Relaxed crystal structures

CaNiIn2 (Cmcm), relaxed in r2SCAN:
{"group": "Cmcm", "cell": {"a": 4.314, "b": 10.464, "c": 7.551}, "sites": [["Ca", "4c", 0, 0.4401, 0.25], ["Ni", "4c", 0, 0.7184, 0.25], ["In", "8f", 0, 0.1516, 0.0529]]}

CaCuIn2 (Cmcm), relaxed in r2SCAN:
{"group": "Cmcm", "cell": {"a": 4.419, "b": 10.781, "c": 7.427}, "sites": [["Ca", "4c", 0, 0.4333, 0.25], ["Cu", "4c", 0, 0.7159, 0.25], ["In", "8f", 0, 0.1444, 0.0516]]}

CaNiIn3 (Pmma), relaxed in r2SCAN:
{"group": "Pmma", "cell": {"a": 7.412, "b": 4.352, "c": 13.626}, "sites": [["Ca", "2f", 0.75, 0.5, 0.0477], ["Ca", "2e", 0.25, 0, 0.3471], ["Ni", "2f", 0.25, 0.5, 0.1682], ["Ni", "2e", 0.75, 0, 0.2229], ["In", "4i", 0.0524, 0, 0.1155], ["In", "4j", 0.549, 0.5, 0.2684], ["In", "2e", 0.75, 0, 0.4107], ["In", "2d", 0, 0.5, 0.5]]}

CaNiIn3 (Pnma), relaxed in r2SCAN:
{"group": "Pnma", "cell": {"a": 8.85, "b": 4.348, "c": 11.555}, "sites": [["Ca", "4c", 0.3076, 0.25, 0.0001], ["Ni", "4c", 0.8885, 0.25, 0.1441], ["In", "4c", 0.6103, 0.25, 0.2081], ["In", "4c", 0.9441, 0.25, 0.9181], ["In", "4c", 0.1411, 0.25, 0.7126]]}

CaCoIn2 (Cmcm), relaxed in r2SCAN:
{"group": "Cmcm", "cell": {"a": 4.131, "b": 10.939, "c": 7.849}, "sites": [["Ca", "4c", 0, 0.4383, 0.25], ["Co", "4c", 0, 0.7205, 0.25], ["In", "8f", 0, 0.1492, 0.0514]]}

CaCoIn2 (Cmcm), no spin, relaxed in r2SCAN:
{"group": "Cmcm", "cell": {"a": 4.271, "b": 10.576, "c": 7.536}, "sites": [["Ca", "4c", 0, 0.4407, 0.25], ["Co", "4c", 0, 0.7166, 0.25], ["In", "8f", 0, 0.1536, 0.0532]]}

Ca4Ni7In6 (Im-3m), relaxed in r2SCAN:
{"group": "Im-3m", "cell": {"a": 8.628}, "sites": [["Ca", "8c", 0.25, 0.25, 0.25], ["Ni", "12d", 0.25, 0, 0.5], ["Ni", "2a", 0, 0, 0], ["In", "12e", 0.321, 0, 0]]}

CaIn2Ge2 (I4/mmm), relaxed in r2SCAN:
{"group": "I4/mmm", "cell": {"a": 4.352, "c": 12.982}, "sites": [["Ca", "2a", 0, 0, 0], ["In", "4d", 0, 0.5, 0.25], ["Ge", "4e", 0, 0, 0.4024]]}

Ca2In (Pnma), relaxed in r2SCAN:
{"group": "Pnma", "cell": {"a": 7.239, "b": 5.367, "c": 9.915}, "sites": [["Ca", "4c", 0.0332, 0.25, 0.7992], ["Ca", "4c", 0.1734, 0.25, 0.4337], ["In", "4c", 0.2259, 0.25, 0.1113]]}
